Relaxed structures from a DFT study of B on Si's site at the C core of the basal 90° Shockley partial in SiC (P63mc)

They can include metastable forms and reference structures, such as a clean host or a free molecule. Learned potentials proposed many of the starting structures, and made any amorphous part.

The defect in the dipole's cell (BC448Si447, charge +1), relaxed in r2SCAN:
896
Lattice="19.5527 -20.1928 -1.5565 17.7566 20.1928 1.5522 0 0 12.3107" pbc="T T T"
C 8.896 -5.507 -0.056
C 17.575 -17.966 -0.014
Si 19.362 -17.34 -0.009
C 19.45 -15.448 -0.01
Si 15.936 -14.796 -0.01
Si 21.236 -14.819 -0.011
C 15.969 -12.907 -0.01
C 21.28 -12.918 -0.012
Si 14.205 -12.279 -0.01
Si 19.509 -12.286 -0.011
Si 24.85 -12.305 -0.018
C 14.205 -10.405 -0.01
C 19.52 -10.395 -0.01
C 24.865 -10.396 -0.013
Si 12.431 -9.798 -0.009
Si 17.742 -9.766 -0.009
Si 23.082 -9.753 -0.011
Si 28.433 -9.76 -0.014
C 12.415 -7.925 -0.012
C 17.721 -7.874 -0.008
C 23.076 -7.843 -0.008
C 28.443 -7.832 -0.007
Si 8.886 -7.36 -0.03
Si 14.174 -7.289 -0.009
Si 19.49 -7.241 -0.008
Si 24.858 -7.197 -0.007
Si 30.236 -7.206 -0.015
C 14.133 -5.41 -0.005
C 19.436 -5.351 -0.007
C 24.83 -5.286 -0.002
C 30.263 -5.29 -0.019
Si 10.652 -4.897 -0.013
Si 5.419 -4.807 -0.022
Si 15.877 -4.752 -0.005
Si 21.202 -4.706 -0.008
Si 32.084 -4.691 -0.01
Si 26.62 -4.618 0.032
C 10.662 -3.065 -0.004
C 5.527 -2.919 -0.044
C 15.77 -2.86 -0.001
C 21.084 -2.81 -0.01
C 32.167 -2.785 -0.015
Si 13.984 -2.261 -0.001
Si 3.812 -2.236 -0.001
Si 19.265 -2.198 -0.005
Si 24.641 -2.115 0.013
Si 30.376 -2.109 -0.028
C 13.782 -0.372 0.023
C 19.053 -0.313 -0.003
C 36.01 -0.304 -0.005
C 26.564 -2.684 0.093
C 4.064 -0.342 0.061
Si 5.938 0.245 0.109
Si 11.992 0.218 0.059
Si 27.167 0.537 0.372
Si 9.404 0.205 1.184
C 8.083 -3.024 1.348
Si 25.076 0.535 1.405
C 8.962 2.094 1.409
C 20.226 -17.979 1.53
Si 22.029 -17.357 1.531
C 22.114 -15.463 1.527
C 16.803 -15.433 1.528
Si 18.579 -14.807 1.527
Si 23.912 -14.845 1.519
C 13.324 -12.884 1.53
C 18.621 -12.912 1.528
C 23.951 -12.937 1.522
Si 16.854 -12.282 1.528
Si 22.175 -12.292 1.526
C 11.548 -10.413 1.53
C 16.859 -10.399 1.528
C 22.19 -10.393 1.528
C 27.539 -10.41 1.524
Si 9.773 -9.809 1.528
Si 15.084 -9.78 1.529
Si 20.407 -9.76 1.529
Si 25.76 -9.753 1.526
C 9.765 -7.942 1.518
C 15.064 -7.896 1.529
C 20.391 -7.861 1.531
C 25.763 -7.832 1.531
Si 11.533 -7.332 1.53
Si 16.826 -7.259 1.531
Si 22.167 -7.224 1.531
Si 27.55 -7.188 1.536
C 6.263 -5.451 1.517
C 11.513 -5.469 1.534
C 16.774 -5.373 1.533
C 22.118 -5.33 1.533
C 27.558 -5.269 1.548
Si 8.035 -4.876 1.46
Si 13.246 -4.793 1.532
Si 18.528 -4.727 1.533
Si 23.892 -4.675 1.535
Si 29.386 -4.657 1.534
C 2.909 -2.867 1.535
C 13.169 -2.901 1.542
C 18.411 -2.833 1.534
C 23.774 -2.781 1.537
C 29.456 -2.76 1.534
Si 6.385 -2.356 1.516
Si 11.4 -2.317 1.524
Si 16.61 -2.219 1.54
Si 21.937 -2.174 1.534
Si 33.12 -2.175 1.528
C 1.349 -0.315 1.547
C 21.689 -0.292 1.531
C 33.36 -0.282 1.501
Si 19.891 0.328 1.541
Si 35.158 0.336 1.524
Si 29.925 0.393 1.525
C 3.348 2.196 1.548
C 14.378 2.174 1.549
C 19.721 2.221 1.543
Si 5.173 2.801 1.54
Si 10.75 2.756 1.513
Si 16.152 2.82 1.546
Si 21.466 2.866 1.541
Si 31.855 2.892 1.545
C 5.243 4.7 1.534
C 10.684 4.656 1.531
C 16.064 4.711 1.543
C 21.393 4.751 1.546
C 31.918 4.778 1.544
Si 7.05 5.313 1.509
Si 12.467 5.314 1.54
Si 17.836 5.356 1.544
Si 28.423 5.456 1.55
C 7.074 7.231 1.528
C 12.442 7.224 1.542
C 17.797 7.251 1.544
C 23.117 7.285 1.55
C 28.424 7.32 1.545
Si 10.654 7.854 1.539
Si 16.012 7.87 1.544
Si 21.341 7.889 1.546
C 10.658 9.77 1.543
C 16.008 9.765 1.545
C 21.33 9.769 1.544
C 26.643 9.775 1.543
Si 14.23 10.401 1.545
Si 19.559 10.398 1.545
Si 24.868 10.383 1.543
C 14.255 12.308 1.548
C 19.577 12.291 1.546
C 24.868 12.254 1.537
Si 16.044 12.929 1.548
Si 21.351 12.902 1.544
C 16.102 14.824 1.55
C 21.4 14.787 1.543
Si 27.661 -2.094 1.609
C 11.149 -0.427 1.577
C 16.39 -0.333 1.556
Si 3.153 0.305 1.56
Si 14.572 0.28 1.578
C 30.08 2.287 1.559
C 24.907 2.387 1.553
Si 26.659 2.99 1.603
C 26.662 4.846 1.575
Si 23.144 5.404 1.553
Si 26.649 7.913 1.551
Si 17.897 15.451 1.55
C 18.012 17.347 1.556
Si 16.26 17.994 1.553
C 6.748 -0.519 1.743
C 28.155 -0.24 1.738
C 8.274 -0.526 2.456
Si 8.817 -2.357 2.907
C 8.88 -5.472 3.029
Si 24.682 -2.119 3.045
C 30.819 -0.25 3.015
C 24.407 -0.237 3.002
Si 7.933 2.725 2.968
C 7.949 4.642 3.026
C 17.571 -17.965 3.065
Si 19.36 -17.339 3.067
C 19.448 -15.447 3.066
Si 15.946 -14.783 3.068
Si 21.234 -14.819 3.065
C 15.975 -12.898 3.068
C 21.279 -12.918 3.065
Si 14.206 -12.28 3.07
Si 19.508 -12.286 3.067
Si 24.852 -12.309 3.059
C 14.206 -10.406 3.069
C 19.519 -10.395 3.068
C 24.866 -10.399 3.065
Si 12.432 -9.799 3.067
Si 17.741 -9.767 3.068
Si 23.083 -9.754 3.067
Si 28.433 -9.761 3.066
C 12.419 -7.93 3.064
C 17.72 -7.875 3.069
C 23.077 -7.845 3.069
C 28.443 -7.832 3.075
Si 8.883 -7.337 3.051
Si 14.176 -7.289 3.066
Si 19.489 -7.242 3.07
Si 24.859 -7.198 3.069
Si 30.236 -7.207 3.077
C 14.136 -5.411 3.066
C 19.434 -5.352 3.072
C 24.832 -5.289 3.07
C 30.265 -5.29 3.085
Si 5.417 -4.813 3.067
Si 10.623 -4.836 3.052
Si 15.877 -4.75 3.072
Si 21.199 -4.708 3.071
Si 32.091 -4.698 3.075
Si 26.622 -4.621 3.077
C 5.513 -2.933 3.073
C 10.58 -2.94 3.056
C 15.772 -2.856 3.078
C 21.077 -2.815 3.072
C 32.186 -2.804 3.079
C 26.571 -2.688 3.08
Si 13.985 -2.253 3.083
Si 3.797 -2.245 3.078
Si 19.261 -2.2 3.075
Si 30.414 -2.113 3.071
C 13.7 -0.371 3.134
C 3.974 -0.346 3.105
C 19.042 -0.316 3.073
C 36.001 -0.302 3.073
Si 5.762 0.246 3.128
Si 0.499 0.322 3.088
Si 17.244 0.309 3.086
Si 22.551 0.36 3.05
Si 32.562 0.359 3.052
C 6.061 2.135 3.062
C 11.656 2.114 3.085
C 17.065 2.202 3.083
C 22.351 2.248 3.082
C 32.707 2.254 3.077
C 27.524 2.376 3.15
Si 13.451 2.78 3.089
Si 18.822 2.843 3.08
Si 24.068 2.93 3.102
Si 34.48 2.87 3.076
Si 29.274 2.997 3.094
C 13.373 4.677 3.081
C 18.737 4.731 3.082
C 24.027 4.802 3.102
C 29.297 4.85 3.084
Si 9.756 5.278 3.065
Si 15.155 5.334 3.083
Si 20.498 5.375 3.084
Si 25.78 5.444 3.109
Si 31.067 5.434 3.083
C 9.756 7.205 3.076
C 15.12 7.237 3.083
C 20.462 7.265 3.085
C 25.768 7.312 3.094
Si 7.976 7.864 3.071
Si 13.332 7.859 3.083
Si 18.682 7.879 3.083
Si 23.993 7.905 3.088
Si 29.308 7.915 3.085
C 13.332 9.765 3.085
C 18.673 9.767 3.084
C 23.984 9.774 3.083
Si 11.554 10.418 3.083
Si 16.9 10.399 3.084
Si 22.212 10.393 3.083
C 11.571 12.341 3.086
C 16.923 12.298 3.086
C 22.22 12.275 3.082
Si 13.369 12.95 3.086
Si 18.704 12.92 3.085
Si 23.993 12.871 3.076
C 13.416 14.85 3.087
C 18.762 14.811 3.087
Si 20.548 15.43 3.085
Si 15.227 15.466 3.088
C 15.335 17.365 3.09
Si 18.923 17.98 3.091
Si 11.83 0.214 3.17
Si 27.874 0.563 3.444
Si 8.336 0.219 4.263
C 8.073 -2.993 4.531
Si 29.968 0.538 4.473
C 8.783 2.081 4.503
C 20.224 -17.977 4.605
Si 22.025 -17.353 4.606
C 22.113 -15.461 4.602
C 16.802 -15.435 4.606
Si 18.579 -14.809 4.607
Si 23.91 -14.843 4.595
C 13.32 -12.89 4.608
C 18.621 -12.913 4.606
C 23.95 -12.936 4.597
Si 16.854 -12.282 4.608
Si 22.174 -12.292 4.603
C 11.547 -10.41 4.606
C 16.859 -10.399 4.608
C 22.19 -10.393 4.605
C 27.538 -10.412 4.601
Si 9.772 -9.805 4.604
Si 15.084 -9.778 4.607
Si 20.408 -9.76 4.607
Si 25.76 -9.753 4.604
C 9.764 -7.935 4.593
C 15.063 -7.893 4.606
C 20.393 -7.859 4.608
C 25.762 -7.83 4.609
Si 11.532 -7.328 4.593
Si 16.825 -7.258 4.608
Si 22.17 -7.222 4.608
Si 27.545 -7.179 4.614
C 11.512 -5.462 4.585
C 6.264 -5.447 4.605
C 16.772 -5.373 4.611
C 22.125 -5.325 4.609
C 27.536 -5.245 4.627
Si 8.027 -4.858 4.567
Si 13.255 -4.805 4.605
Si 18.527 -4.727 4.611
Si 23.904 -4.668 4.608
Si 29.341 -4.605 4.61
C 2.915 -2.86 4.627
C 13.19 -2.926 4.612
C 18.408 -2.834 4.615
C 23.808 -2.766 4.6
C 29.339 -2.632 4.606
Si 11.43 -2.376 4.618
Si 6.392 -2.289 4.609
Si 16.609 -2.221 4.62
Si 21.948 -2.172 4.604
Si 33.131 -2.176 4.609
C 1.354 -0.316 4.635
C 16.401 -0.334 4.625
C 21.69 -0.292 4.581
C 33.361 -0.283 4.607
Si 14.594 0.28 4.638
Si 19.89 0.328 4.602
Si 35.157 0.337 4.616
Si 25.116 0.387 4.601
C 3.356 2.192 4.629
C 14.389 2.174 4.625
C 19.716 2.22 4.617
C 24.955 2.285 4.634
C 30.138 2.389 4.623
Si 10.678 2.682 4.597
Si 5.182 2.792 4.615
Si 16.158 2.822 4.623
Si 21.46 2.866 4.618
Si 31.888 2.935 4.618
C 10.65 4.612 4.611
C 5.249 4.69 4.614
C 16.067 4.711 4.621
C 21.39 4.753 4.623
C 31.938 4.807 4.62
Si 7.057 5.294 4.587
Si 12.449 5.293 4.616
Si 17.838 5.356 4.622
Si 23.138 5.418 4.629
Si 28.423 5.446 4.633
C 7.078 7.218 4.607
C 12.433 7.211 4.619
C 17.798 7.252 4.623
C 23.113 7.293 4.627
C 28.423 7.315 4.625
Si 10.651 7.852 4.616
Si 16.013 7.87 4.622
Si 21.339 7.893 4.624
Si 26.65 7.915 4.63
C 10.657 9.769 4.621
C 16.008 9.765 4.623
C 21.329 9.771 4.623
C 26.643 9.778 4.621
Si 14.231 10.403 4.623
Si 19.558 10.399 4.623
Si 24.869 10.388 4.621
C 14.255 12.31 4.625
C 19.576 12.29 4.624
C 24.868 12.262 4.617
Si 16.044 12.93 4.625
Si 21.35 12.901 4.622
C 16.103 14.825 4.627
C 21.397 14.784 4.623
Si 17.9 15.452 4.627
C 18.018 17.351 4.632
Si 16.26 17.994 4.63
Si 27.379 -2.065 4.675
C 6.596 -0.394 4.674
Si 3.159 0.303 4.651
Si 26.666 2.972 4.677
C 26.66 4.833 4.651
C 11.051 -0.544 4.811
C 26.891 -0.233 4.8
C 9.525 -0.551 5.443
Si 9.007 -2.385 6.015
C 17.576 -17.966 6.141
Si 19.363 -17.34 6.145
C 19.451 -15.448 6.145
Si 15.936 -14.796 6.145
Si 21.237 -14.82 6.144
C 15.969 -12.906 6.145
C 21.281 -12.919 6.143
Si 14.204 -12.278 6.145
Si 19.509 -12.286 6.144
Si 24.849 -12.306 6.136
C 14.205 -10.405 6.145
C 19.52 -10.395 6.145
C 24.864 -10.397 6.142
Si 12.43 -9.796 6.143
Si 17.742 -9.766 6.146
Si 23.082 -9.753 6.144
Si 28.433 -9.761 6.141
C 12.415 -7.922 6.138
C 17.721 -7.874 6.147
C 23.076 -7.844 6.147
C 28.443 -7.833 6.148
Si 8.883 -7.343 6.133
Si 14.174 -7.288 6.146
Si 19.49 -7.241 6.147
Si 24.858 -7.197 6.148
Si 30.236 -7.207 6.14
C 8.891 -5.478 6.113
C 14.132 -5.41 6.15
C 19.436 -5.351 6.149
C 30.263 -5.29 6.136
Si 10.657 -4.894 6.138
Si 5.429 -4.791 6.146
Si 21.202 -4.706 6.148
Si 32.084 -4.69 6.145
C 10.671 -3.064 6.141
C 21.084 -2.811 6.145
C 32.167 -2.785 6.139
Si 30.376 -2.109 6.127
C 24.231 -0.261 6.105
C 36.01 -0.304 6.148
C 30.642 -0.218 6.08
Si 22.487 0.351 6.13
Si 32.495 0.37 6.125
Si 7.916 2.714 6.079
C 7.95 4.632 6.131
Si 9.752 5.274 6.144
Si 7.975 7.863 6.148
C 24.83 -5.286 6.153
Si 15.877 -4.752 6.151
Si 26.619 -4.618 6.187
C 5.548 -2.887 6.172
C 15.768 -2.861 6.161
C 26.564 -2.684 6.248
Si 13.982 -2.266 6.167
Si 3.811 -2.232 6.175
Si 19.265 -2.198 6.151
Si 24.641 -2.115 6.168
C 13.786 -0.377 6.187
C 4.028 -0.337 6.212
C 19.053 -0.313 6.153
Si 12.004 0.205 6.219
Si 0.492 0.325 6.164
Si 5.853 0.262 6.213
Si 17.24 0.309 6.166
C 6.069 2.142 6.179
C 11.671 2.1 6.15
C 17.064 2.202 6.163
C 22.342 2.247 6.153
C 32.696 2.255 6.156
C 27.512 2.353 6.228
Si 13.461 2.787 6.156
Si 18.823 2.841 6.16
Si 24.062 2.934 6.156
Si 29.265 2.945 6.177
Si 34.477 2.867 6.158
C 13.373 4.678 6.157
C 18.737 4.729 6.161
C 24.025 4.804 6.16
C 29.291 4.819 6.17
Si 15.156 5.335 6.158
Si 20.499 5.374 6.162
Si 25.78 5.442 6.182
Si 31.06 5.423 6.161
C 9.755 7.201 6.154
C 15.12 7.236 6.16
C 20.462 7.265 6.163
C 25.767 7.311 6.169
Si 13.331 7.855 6.157
Si 18.682 7.88 6.162
Si 23.993 7.905 6.166
Si 29.308 7.918 6.162
C 13.333 9.761 6.16
C 18.674 9.768 6.163
C 23.984 9.775 6.161
Si 11.555 10.412 6.16
Si 16.9 10.4 6.162
Si 22.213 10.395 6.161
C 11.577 12.329 6.164
C 16.924 12.299 6.164
C 22.222 12.278 6.161
Si 13.372 12.947 6.165
Si 18.705 12.921 6.163
Si 23.994 12.873 6.158
C 13.422 14.847 6.168
C 18.764 14.813 6.166
Si 20.55 15.435 6.165
Si 15.23 15.466 6.167
C 15.341 17.364 6.169
Si 18.924 17.981 6.176
Si 27.167 0.537 6.528
Si 9.464 0.173 7.211
Si 25.076 0.535 7.56
C 8.918 2.064 7.591
C 20.225 -17.978 7.688
Si 22.027 -17.355 7.693
C 22.114 -15.462 7.685
C 16.804 -15.433 7.683
Si 18.58 -14.807 7.683
Si 23.91 -14.842 7.679
C 13.325 -12.885 7.685
C 18.621 -12.912 7.683
C 23.95 -12.935 7.677
Si 16.854 -12.283 7.683
Si 22.174 -12.291 7.681
C 11.549 -10.414 7.684
C 16.86 -10.399 7.683
C 22.19 -10.392 7.683
C 27.539 -10.41 7.679
Si 9.774 -9.814 7.68
Si 15.085 -9.78 7.684
Si 20.407 -9.76 7.684
Si 25.759 -9.753 7.681
C 9.768 -7.949 7.668
C 15.064 -7.897 7.683
C 20.391 -7.861 7.686
C 25.763 -7.832 7.686
Si 11.535 -7.34 7.683
Si 16.826 -7.259 7.686
Si 22.167 -7.224 7.686
Si 27.55 -7.188 7.691
C 11.517 -5.479 7.685
C 6.282 -5.426 7.681
C 16.773 -5.374 7.689
C 22.119 -5.33 7.688
C 27.558 -5.269 7.703
Si 8.059 -4.851 7.652
Si 13.247 -4.797 7.689
Si 18.528 -4.727 7.688
Si 23.892 -4.675 7.69
Si 29.386 -4.657 7.689
C 2.9 -2.86 7.697
C 8.194 -2.92 7.71
C 13.148 -2.905 7.709
C 18.411 -2.834 7.691
C 23.774 -2.781 7.692
C 29.456 -2.76 7.689
Si 11.361 -2.352 7.704
Si 6.452 -2.327 7.726
Si 16.61 -2.22 7.699
Si 21.937 -2.175 7.689
Si 33.119 -2.175 7.683
C 11.133 -0.454 7.749
C 1.338 -0.313 7.704
C 16.39 -0.333 7.714
C 21.69 -0.292 7.686
C 33.36 -0.282 7.656
Si 3.132 0.313 7.718
Si 14.573 0.279 7.74
Si 19.892 0.328 7.696
Si 35.159 0.336 7.679
Si 29.925 0.393 7.68
C 3.34 2.2 7.704
C 14.378 2.172 7.706
C 19.722 2.221 7.698
C 30.081 2.287 7.714
C 24.907 2.387 7.708
Si 10.757 2.732 7.69
Si 5.157 2.81 7.701
Si 16.153 2.82 7.701
Si 21.466 2.866 7.696
Si 31.855 2.892 7.7
C 10.668 4.636 7.689
C 5.239 4.703 7.69
C 16.063 4.71 7.699
C 21.393 4.751 7.702
C 26.662 4.846 7.73
C 31.919 4.778 7.699
Si 7.045 5.312 7.665
Si 12.464 5.304 7.696
Si 17.836 5.355 7.699
Si 23.144 5.405 7.708
Si 28.423 5.456 7.705
C 7.074 7.229 7.683
C 12.437 7.216 7.697
C 17.796 7.251 7.7
C 23.117 7.285 7.704
C 28.424 7.321 7.7
Si 10.651 7.851 7.694
Si 16.011 7.869 7.7
Si 21.341 7.891 7.702
Si 26.649 7.914 7.705
C 10.657 9.768 7.698
C 16.008 9.764 7.701
C 21.331 9.772 7.701
C 26.642 9.777 7.696
Si 14.23 10.4 7.7
Si 19.561 10.401 7.701
Si 24.869 10.387 7.699
C 14.255 12.307 7.703
C 19.581 12.295 7.702
C 24.869 12.261 7.696
Si 16.044 12.93 7.703
Si 21.356 12.909 7.7
C 16.102 14.825 7.705
C 21.408 14.798 7.704
Si 17.897 15.451 7.705
C 18.013 17.348 7.71
Si 16.26 17.994 7.707
Si 27.662 -2.093 7.764
Si 26.659 2.99 7.759
C 6.694 -0.378 7.882
C 28.155 -0.24 7.893
C 8.059 -0.14 8.335
C 17.571 -17.965 9.221
Si 19.359 -17.339 9.225
C 19.448 -15.447 9.223
Si 15.946 -14.783 9.223
Si 21.234 -14.818 9.222
C 15.976 -12.899 9.223
C 21.279 -12.918 9.221
Si 14.207 -12.281 9.225
Si 19.508 -12.286 9.222
Si 24.85 -12.306 9.215
C 14.207 -10.408 9.224
C 19.519 -10.395 9.223
C 24.866 -10.397 9.22
Si 12.433 -9.803 9.222
Si 17.741 -9.768 9.224
Si 23.083 -9.753 9.222
Si 28.433 -9.76 9.221
C 12.421 -7.934 9.218
C 17.72 -7.875 9.225
C 23.076 -7.844 9.224
C 28.443 -7.832 9.23
Si 8.888 -7.364 9.206
Si 14.176 -7.291 9.221
Si 19.489 -7.242 9.225
Si 24.859 -7.198 9.225
Si 30.236 -7.207 9.232
C 8.894 -5.511 9.188
C 14.136 -5.414 9.222
C 19.435 -5.352 9.227
C 24.832 -5.289 9.226
C 30.265 -5.29 9.24
Si 10.639 -4.88 9.216
Si 5.42 -4.797 9.22
Si 15.877 -4.751 9.228
Si 21.2 -4.708 9.227
Si 32.091 -4.698 9.231
Si 26.623 -4.621 9.232
C 10.503 -2.987 9.224
C 5.51 -2.899 9.22
C 15.767 -2.857 9.233
B 8.936 -2.831 9.158
C 21.078 -2.815 9.227
C 32.186 -2.803 9.234
C 26.572 -2.688 9.235
Si 13.976 -2.256 9.241
Si 3.785 -2.234 9.237
Si 19.263 -2.2 9.23
Si 24.682 -2.119 9.201
Si 30.414 -2.113 9.226
C 19.044 -0.315 9.229
C 30.819 -0.25 9.171
C 35.999 -0.302 9.23
C 24.408 -0.237 9.157
Si 0.497 0.324 9.249
Si 17.247 0.31 9.241
Si 22.552 0.36 9.205
Si 32.562 0.359 9.208
C 11.657 2.104 9.246
C 6.037 2.156 9.235
C 17.067 2.203 9.238
C 22.351 2.247 9.237
C 32.708 2.254 9.232
Si 7.903 2.739 9.152
Si 13.455 2.776 9.246
Si 18.823 2.844 9.235
Si 34.481 2.87 9.232
Si 29.274 2.997 9.249
C 7.942 4.646 9.185
C 13.371 4.674 9.237
C 18.738 4.731 9.237
C 29.297 4.849 9.239
Si 9.75 5.277 9.225
Si 15.155 5.333 9.238
Si 20.498 5.375 9.239
Si 31.068 5.433 9.238
C 9.754 7.202 9.232
C 15.119 7.236 9.238
C 20.462 7.265 9.239
C 25.768 7.312 9.248
Si 7.975 7.864 9.226
Si 13.33 7.857 9.238
Si 18.683 7.88 9.238
Si 23.993 7.905 9.243
Si 29.309 7.914 9.239
C 13.331 9.763 9.239
C 18.674 9.769 9.239
C 23.984 9.773 9.237
Si 11.553 10.417 9.238
Si 16.9 10.4 9.239
Si 22.215 10.398 9.239
C 11.57 12.341 9.241
C 16.924 12.299 9.241
C 22.228 12.285 9.238
Si 13.369 12.95 9.24
Si 18.705 12.922 9.241
Si 24.003 12.881 9.235
C 18.762 14.813 9.243
C 13.416 14.85 9.241
Si 20.546 15.436 9.242
Si 15.226 15.467 9.243
C 15.333 17.365 9.244
Si 18.914 17.983 9.249
C 13.691 -0.372 9.291
C 3.948 -0.337 9.266
Si 11.815 0.203 9.343
Si 5.706 0.281 9.329
C 27.524 2.376 9.305
Si 24.068 2.93 9.258
C 24.027 4.802 9.257
Si 25.78 5.444 9.264
Si 27.874 0.563 9.6
Si 8.327 0.234 10.433
C 8.136 -3.01 10.551
Si 29.968 0.538 10.628
C 9.77 -7.954 10.747
C 11.519 -5.477 10.749
Si 8.036 -4.885 10.715
Si 6.433 -2.304 10.727
C 21.691 -0.293 10.736
C 8.786 2.087 10.655
Si 7.053 5.304 10.75
C 20.224 -17.976 10.763
Si 22.025 -17.352 10.768
C 22.112 -15.459 10.76
C 16.801 -15.435 10.762
Si 18.579 -14.808 10.763
Si 23.909 -14.839 10.756
C 13.322 -12.892 10.764
C 18.621 -12.913 10.762
C 23.949 -12.933 10.755
Si 16.854 -12.282 10.763
Si 22.174 -12.29 10.759
C 11.551 -10.415 10.762
C 16.859 -10.399 10.764
C 22.189 -10.392 10.761
C 27.538 -10.41 10.756
Si 9.775 -9.817 10.759
Si 15.084 -9.779 10.763
Si 20.407 -9.759 10.762
Si 25.76 -9.751 10.76
C 15.063 -7.895 10.762
C 20.393 -7.859 10.764
C 25.761 -7.829 10.764
Si 11.535 -7.34 10.752
Si 16.825 -7.259 10.764
Si 22.17 -7.221 10.764
Si 27.545 -7.178 10.77
C 6.266 -5.452 10.75
C 16.772 -5.373 10.766
C 22.125 -5.324 10.765
C 27.536 -5.244 10.782
Si 13.255 -4.808 10.762
Si 18.527 -4.727 10.766
Si 23.904 -4.668 10.763
Si 29.341 -4.605 10.766
C 2.901 -2.859 10.775
C 13.171 -2.927 10.762
C 18.409 -2.834 10.768
C 23.808 -2.766 10.755
C 29.339 -2.632 10.762
Si 11.399 -2.392 10.772
Si 16.61 -2.22 10.772
Si 21.949 -2.172 10.759
Si 33.13 -2.175 10.765
Si 27.379 -2.065 10.83
C 6.607 -0.4 10.811
C 1.354 -0.314 10.798
C 16.401 -0.333 10.777
C 33.361 -0.283 10.763
Si 3.162 0.307 10.827
Si 14.593 0.282 10.793
Si 19.891 0.328 10.758
Si 35.156 0.337 10.773
Si 25.116 0.387 10.756
C 3.355 2.196 10.793
C 14.394 2.175 10.778
C 19.717 2.221 10.773
C 24.955 2.285 10.789
C 30.138 2.389 10.778
Si 10.683 2.685 10.758
Si 5.18 2.803 10.793
Si 16.16 2.823 10.777
Si 21.46 2.866 10.774
Si 31.888 2.935 10.774
Si 26.666 2.972 10.832
C 10.649 4.615 10.767
C 5.246 4.699 10.776
C 16.068 4.712 10.776
C 21.39 4.752 10.777
C 26.66 4.833 10.806
C 31.938 4.807 10.775
Si 12.45 5.294 10.774
Si 17.838 5.357 10.776
Si 23.138 5.417 10.784
Si 28.423 5.445 10.788
C 7.076 7.225 10.762
C 12.433 7.212 10.775
C 17.798 7.253 10.777
C 23.113 7.293 10.781
C 28.424 7.314 10.78
Si 10.651 7.854 10.771
Si 16.013 7.87 10.776
Si 21.339 7.893 10.778
Si 26.65 7.912 10.784
C 10.657 9.77 10.775
C 16.008 9.765 10.777
C 21.33 9.773 10.776
C 26.644 9.774 10.774
Si 14.23 10.403 10.777
Si 19.56 10.401 10.778
Si 24.868 10.382 10.775
C 14.254 12.31 10.779
C 19.579 12.293 10.779
C 24.869 12.254 10.771
Si 16.044 12.931 10.78
Si 21.354 12.906 10.778
C 16.101 14.826 10.781
C 21.402 14.794 10.778
Si 17.896 15.453 10.783
C 18.011 17.352 10.788
Si 16.255 17.995 10.785
C 11.027 -0.552 10.975
C 26.892 -0.233 10.955
C 9.489 -0.562 11.622
Si 8.993 -2.401 12.088
C 30.642 -0.218 12.235
C 24.231 -0.261 12.26
Si 0.493 0.325 12.324
Si 17.24 0.309 12.32
Si 22.487 0.351 12.286
Si 32.495 0.369 12.28
C 6.093 2.142 12.333
C 11.683 2.113 12.294
C 17.064 2.202 12.318
C 22.342 2.247 12.308
C 32.696 2.255 12.311
Si 7.944 2.729 12.251
Si 13.463 2.791 12.308
Si 18.823 2.841 12.315
Si 24.062 2.934 12.311
Si 29.265 2.945 12.332
Si 34.476 2.867 12.314
C 7.952 4.647 12.281
C 13.378 4.684 12.312
C 18.738 4.729 12.316
C 24.025 4.804 12.316
C 29.291 4.818 12.325
Si 9.755 5.284 12.302
Si 15.158 5.337 12.313
Si 20.499 5.374 12.317
Si 25.78 5.442 12.338
Si 31.061 5.422 12.316
C 9.756 7.209 12.309
C 15.122 7.238 12.315
C 20.462 7.265 12.317
C 25.768 7.31 12.325
Si 7.976 7.866 12.304
Si 13.333 7.858 12.313
Si 18.683 7.88 12.317
Si 23.993 7.903 12.321
Si 29.31 7.915 12.317
C 13.334 9.763 12.314
C 18.674 9.768 12.316
C 23.984 9.772 12.315
Si 11.556 10.413 12.315
Si 16.9 10.4 12.317
Si 22.213 10.393 12.316
C 11.576 12.33 12.319
C 16.923 12.299 12.318
C 22.222 12.276 12.315
Si 13.371 12.947 12.32
Si 18.704 12.921 12.318
Si 23.995 12.868 12.309
C 13.422 14.847 12.324
C 18.761 14.813 12.32
Si 20.545 15.436 12.32
Si 15.229 15.466 12.322
C 15.34 17.364 12.325
Si 18.917 17.982 12.331
C 27.512 2.353 12.384
